Relaxed structures: P-1 CaGe2O5(100) on R-3c Al2O3(01-12)

2 cells of CaGe2O5(100) on 3 of Al2O3(01-12), with [001] along [20-2-1]; the film is strained by +1.9% and −2.4% in the plane and +0.6% along its normal. The learned potential PET-MAD placed the film on the substrate, for up to three pairs of terminations. DFT then relaxed up to 6 Å on each side of the interface, with the rest of the substrate held and the rest of the film rigid, and the same atoms of each slab alone.

The interface (60 Al, 16 Ca, 32 Ge and 170 O atoms), relaxed in r2SCAN+rVV10:
278
Lattice="4.7491 5.1145 0 -9.4981 5.1145 0 0 0 50.4" pbc="T T F"
O -1.608 1.017 6.69
O -5.515 3.575 6.692
O -0.766 3.575 6.692
O -6.357 6.132 6.69
O -1.608 6.132 6.69
O -5.515 8.689 6.692
Al -0.135 0.123 7.099
Al -2.239 2.68 7.099
Al -4.884 5.237 7.099
Al -0.135 5.237 7.099
Al -6.988 7.795 7.099
Al -2.239 7.795 7.099
O 0.93 1.597 7.605
O -3.304 4.154 7.605
O 1.445 4.154 7.605
O -3.819 6.712 7.605
O 0.93 6.712 7.605
O -3.304 9.268 7.605
Al -4.731 3.032 8.381
Al 0.019 3.032 8.381
Al -7.141 5.589 8.38
Al -2.392 5.589 8.38
Al 2.357 5.589 8.38
Al -4.731 8.146 8.381
O -1.639 2.291 8.829
O -5.484 4.849 8.83
O -0.735 4.849 8.83
O 4.014 4.849 8.83
O -6.388 7.406 8.829
O -1.639 7.406 8.829
O -4.013 3.118 10.106
O 0.736 3.118 10.106
O -7.86 5.676 10.106
O -3.111 5.676 10.106
O 1.638 5.676 10.106
O -4.013 8.232 10.106
Al -2.373 2.348 10.492
Al -4.75 4.905 10.493
Al -0.001 4.905 10.493
Al -7.122 7.462 10.492
Al -2.373 7.463 10.492
Al -4.75 10.02 10.493
O -0.92 1.233 11.2
O -6.203 3.791 11.2
O -1.454 3.791 11.2
O 3.295 3.791 11.2
O -5.669 6.348 11.2
O -0.92 6.348 11.2
Al -4.749 2.676 11.908
Al 0 2.676 11.908
Al -7.124 5.233 11.908
Al -2.375 5.233 11.908
Al 2.375 5.233 11.908
Al -4.749 7.79 11.908
O -3.102 1.909 12.263
O 1.647 1.909 12.263
O -4.022 4.466 12.263
O 0.727 4.466 12.263
O -3.102 7.023 12.263
O -4.022 9.58 12.263
O -0.727 2.763 13.608
O -6.396 5.32 13.608
O -1.647 5.32 13.608
O 3.102 5.32 13.608
O -5.476 7.878 13.608
O -0.727 7.878 13.608
Al -2.374 1.996 13.963
Al -4.749 4.553 13.963
Al 0 4.553 13.963
Al -7.124 7.11 13.963
Al -2.374 7.11 13.963
Al -4.749 9.668 13.963
O -3.295 3.438 14.671
O 1.454 3.438 14.671
O -8.578 5.995 14.671
O -3.829 5.995 14.671
O 0.92 5.995 14.671
O -3.295 8.553 14.671
Al 0 2.323 15.379
Al -7.124 4.881 15.379
Al -2.374 4.881 15.379
Al 2.374 4.881 15.379
Al -4.749 7.438 15.379
Al 0 7.438 15.379
O -1.647 1.556 15.735
O -5.476 4.113 15.735
O -0.727 4.113 15.735
O -6.396 6.671 15.735
O -1.647 6.671 15.735
O -5.476 9.228 15.735
O -4.022 2.411 17.08
O 0.727 2.411 17.08
O -7.851 4.968 17.08
O -3.102 4.968 17.08
O 1.647 4.968 17.08
O -4.022 7.525 17.08
Al -2.375 1.643 17.435
Al -4.749 4.201 17.435
Al 0 4.201 17.435
Al -7.124 6.758 17.435
Al -2.374 6.758 17.435
Al -4.749 9.315 17.435
O -0.924 0.525 18.131
O -1.45 3.085 18.124
O -5.667 5.639 18.136
O -0.918 5.647 18.125
O -6.207 8.199 18.14
O -1.455 8.198 18.142
Al 0.015 1.958 18.825
Al -2.376 4.533 18.826
Al -0.013 7.09 18.849
Al -7.133 4.519 18.867
Al 2.39 4.524 18.853
Al -4.749 7.079 18.86
O -4.011 3.759 19.227
O 0.744 3.765 19.224
O -7.85 6.306 19.235
O -3.099 6.321 19.232
O 1.631 6.318 19.213
O -4.037 8.871 19.237
O -0.734 2.017 20.477
O -6.41 4.557 20.548
O -1.629 4.589 20.468
O -5.474 7.112 20.53
O 3.088 4.647 20.564
O -0.693 7.153 20.553
Al -2.383 1.292 20.879
Al -4.751 3.841 20.929
Al 0.021 3.897 20.904
Al -7.07 6.326 20.962
Al -2.389 6.433 20.957
Al -4.795 8.927 20.968
O -3.257 2.693 21.738
O 1.482 2.707 21.675
O -3.838 5.25 21.737
O -8.573 5.277 21.706
O 1.014 5.279 21.74
O -3.344 7.829 21.714
Al 0.016 1.735 22.125
Al -2.238 4.211 22.196
Al -7.185 4.179 22.439
Al 2.387 4.155 22.419
Al -0.044 6.638 22.362
Al -4.87 6.755 22.395
O -5.472 3.351 22.627
O -0.72 3.356 22.556
O -1.635 5.876 22.564
O -5.586 8.42 22.603
O -6.369 5.824 22.722
O -1.366 0.828 22.762
O -2.505 8.334 24.225
O 0.15 6.762 24.268
Ge -5.513 3.146 24.402
O 2.086 4.777 24.424
Ge 3.668 5.549 24.494
O -4.512 9.62 24.632
O -4.617 6.949 25.167
O -0.205 4.353 25.299
O -0.432 1.77 25.401
O -4.889 4.375 25.409
Ge 0.957 5.662 25.673
Ge -3.635 8.479 25.701
O -2.869 2.262 25.942
Ge -1.336 3.24 26.047
Ge -5.841 5.929 26.016
O -7.302 4.902 26.273
O -7.016 7.344 26.365
O -2.479 4.624 26.542
O -2.5 7.565 26.904
O 2.169 5.043 27.017
O -0.091 6.292 27.168
Ge 3.021 3.548 27.343
Ge -1.827 6.012 27.325
O -4.739 8.93 27.257
Ca 0.699 1.046 27.388
Ca -4.217 3.461 27.45
O -0.553 3.13 27.723
O -5.147 5.814 27.741
O 2.443 3.206 28.969
O -2.3 5.823 28.997
Ca 1.11 5.237 29.113
Ca -3.597 7.833 29.094
O -2.973 2.548 29.275
Ge -1.236 2.762 29.306
O -7.698 5.139 29.268
Ge -5.962 5.363 29.26
O -0.555 1.185 29.54
O -5.321 3.764 29.534
O -0.686 4.028 30.386
O -5.435 6.585 30.386
O -0.166 6.518 30.468
O -4.915 9.076 30.468
Ge -4.084 3.022 30.792
Ge -8.833 5.58 30.792
Ge -1.708 5.579 30.792
Ge -6.457 8.136 30.792
O 1.5 2.081 31.119
O -3.249 4.638 31.119
O 2.018 4.573 31.198
O -2.731 7.13 31.198
O -2.903 2.26 32.072
O -7.652 4.817 32.072
O -0.475 0.933 32.283
O -5.224 3.491 32.283
Ge 2.547 5.796 32.337
Ge -2.202 8.354 32.337
Ca 0.191 3.349 32.47
Ca -4.558 5.907 32.47
O -1.127 5.445 32.665
O -5.876 8.002 32.665
O 1.858 5.29 33.883
O -2.891 7.848 33.883
Ca -4.21 2.269 34.078
Ca -8.959 4.827 34.078
Ge -1.816 4.939 34.211
Ge -6.565 7.496 34.211
O 1.206 2.129 34.265
O -3.543 4.686 34.265
O -1.114 3.362 34.478
O -5.863 5.92 34.478
O -0.765 0.981 35.432
O -5.514 3.538 35.432
O -1.285 6.162 35.35
O -6.034 8.72 35.35
Ge 0.066 2.6 35.757
Ge -4.683 5.157 35.757
Ge 2.441 5.156 35.757
Ge -2.308 7.713 35.757
O 0.901 4.215 36.083
O -3.848 6.772 36.083
O 1.418 6.707 36.162
O -3.331 9.264 36.162
O 1.247 1.837 37.037
O -3.502 4.394 37.037
O -1.074 3.068 37.247
O -5.823 5.625 37.247
Ge -2.802 2.816 37.302
Ge -7.551 5.374 37.302
Ca -0.408 5.484 37.434
Ca -5.157 8.041 37.434
O 3.023 5.022 37.63
O -1.726 7.579 37.63
O -3.445 2.341 38.863
O -8.194 4.898 38.863
Ca -0.045 1.878 39.046
Ca -4.794 4.436 39.046
O 0.606 4.318 39.241
Ge 2.335 4.541 39.172
O -4.144 6.875 39.241
Ge -2.414 7.098 39.172
O -1.76 5.5 39.455
O -6.509 8.058 39.455
O 2.899 5.757 40.288
O -1.85 8.314 40.288
O -1.312 3.161 40.486
O -6.061 5.719 40.486
Ge -0.534 4.808 40.718
Ge -5.283 7.365 40.718
Ge -2.87 2.175 40.799
Ge -7.62 4.732 40.799
O 0.238 6.425 40.986
O -4.511 8.982 40.986
O 0.872 1.237 41.073
O -3.878 3.794 41.073
O 0.575 4.061 42.078
O -4.174 6.618 42.078
Ge 1.293 2.475 42.251
Ge -3.456 5.032 42.251
O -1.711 5.298 42.326
O -6.46 7.855 42.326
Ca 3.853 5.243 42.361
Ca -0.896 7.8 42.361
O -2.391 1.881 42.547
O -7.14 4.438 42.547
Ca -1.21 3.34 43.538
Ca -5.959 5.897 43.538
O 0.555 1.855 43.714
O -4.195 4.412 43.714

The strained slab of P-1 CaGe2O5(100) alone (16 Ca, 32 Ge and 80 O atoms), relaxed in r2SCAN+rVV10:
128
Lattice="4.7491 5.1145 0 -9.4981 5.1145 0 0 0 33.6" pbc="T T F"
O 1.395 5.951 7.036
O -3.352 8.513 7.037
O 3.36 4.303 7.402
O -1.39 6.861 7.4
O -0.398 4.139 7.741
O -5.14 6.696 7.744
Ge -0.103 5.845 7.884
Ge -4.849 8.403 7.885
Ge 2.722 5.795 8.195
Ge -2.026 8.354 8.195
O -0.512 1.596 8.358
O -5.259 4.154 8.357
Ge -1.282 3.222 8.919
Ge -6.028 5.78 8.92
O -2.745 2.261 9.008
O -7.491 4.819 9.012
O -2.474 4.646 9.376
O -7.22 7.205 9.375
O 2.338 5.029 9.845
O -0.112 6.129 9.783
O -2.41 7.586 9.844
O -4.86 8.689 9.784
Ca 0.548 0.857 10.225
Ca -4.203 3.411 10.225
Ge 2.925 3.43 10.211
Ge -1.825 5.986 10.21
O -0.457 3.243 10.582
O -5.204 5.801 10.583
O 2.445 3.261 11.865
Ca 1.121 5.26 11.895
O -2.303 5.819 11.865
Ca -3.627 7.817 11.894
O -2.955 2.544 12.107
Ge -1.215 2.78 12.122
O -7.703 5.101 12.107
Ge -5.964 5.337 12.122
O -0.551 1.192 12.368
O -5.3 3.749 12.368
O -0.681 4.024 13.229
O -5.431 6.581 13.229
O -0.162 6.514 13.311
O -4.911 9.071 13.311
Ge -4.08 3.018 13.636
Ge -8.829 5.575 13.636
Ge -1.704 5.575 13.635
Ge -6.453 8.132 13.635
O 1.504 2.076 13.962
O -3.245 4.634 13.962
O 2.022 4.568 14.041
O -2.727 7.126 14.041
O -2.899 2.256 14.915
O -7.647 4.813 14.915
O -0.471 0.929 15.126
O -5.22 3.486 15.126
Ge 2.551 5.792 15.181
Ge -2.198 8.35 15.181
Ca 0.196 3.345 15.313
Ca -4.553 5.902 15.313
O -1.123 5.44 15.509
O -5.872 7.998 15.509
O 1.863 5.286 16.727
O -2.887 7.843 16.727
Ca -4.205 2.265 16.921
Ca -8.955 4.822 16.921
O 1.21 2.125 17.108
O -3.539 4.682 17.108
Ge -1.812 4.935 17.054
Ge -6.561 7.492 17.054
O -1.11 3.358 17.321
O -5.859 5.916 17.321
O -1.281 6.158 18.194
O -6.03 8.716 18.194
O -0.761 0.977 18.275
O -5.51 3.534 18.275
Ge 0.07 2.595 18.6
Ge -4.679 5.153 18.6
Ge 2.445 5.152 18.6
Ge -2.304 7.709 18.6
O 0.905 4.211 18.926
O -3.844 6.768 18.926
O 1.423 6.703 19.006
O -3.326 9.26 19.006
O 1.251 1.833 19.88
O -3.498 4.39 19.88
Ge -2.798 2.812 20.145
O -1.07 3.064 20.09
Ge -7.547 5.369 20.145
O -5.819 5.621 20.09
Ca -0.404 5.48 20.278
Ca -5.153 8.037 20.278
O 3.027 5.018 20.473
O -1.722 7.575 20.473
O -3.441 2.336 21.706
O -8.19 4.894 21.706
Ca -0.041 1.874 21.889
Ca -4.79 4.431 21.889
Ge 2.339 4.537 22.015
Ge -2.41 7.094 22.015
O 0.61 4.314 22.084
O -4.139 6.871 22.084
O -1.756 5.496 22.298
O -6.505 8.053 22.298
O 2.903 5.753 23.131
O -1.846 8.31 23.131
O -1.308 3.157 23.329
O -6.057 5.714 23.329
Ge -2.866 2.171 23.642
Ge -7.615 4.728 23.642
Ge -0.53 4.803 23.561
Ge -5.279 7.361 23.561
O 0.242 6.421 23.829
O -4.507 8.978 23.829
O 0.876 1.233 23.916
O -3.873 3.79 23.916
O 0.579 4.057 24.921
O -4.17 6.614 24.921
Ge 1.297 2.471 25.094
Ge -3.452 5.028 25.094
Ca 3.857 5.239 25.205
O -1.707 5.293 25.17
Ca -0.892 7.796 25.205
O -6.456 7.851 25.17
O -2.387 1.877 25.39
O -7.136 4.434 25.39
Ca -1.206 3.336 26.381
Ca -5.955 5.893 26.381
O 0.559 1.851 26.557
O -4.19 4.408 26.557
